Relaxed crystal structures

Zn2Al2S5 (C2), relaxed in r2SCAN:
{"group": "C2", "cell": {"a": 11.678, "b": 5.317, "c": 8.267, "beta": 133.45}, "sites": [["Zn", "4c", 0.3937, 0, 0.186], ["Al", "4c", 0.7967, -0.0252, 0.3987], ["S", "4c", 0.1965, 0.2412, 0.1046], ["S", "4c", 0.6077, 0.2398, 0.3038], ["S", "2b", 0, 0.2251, 0.5]]}
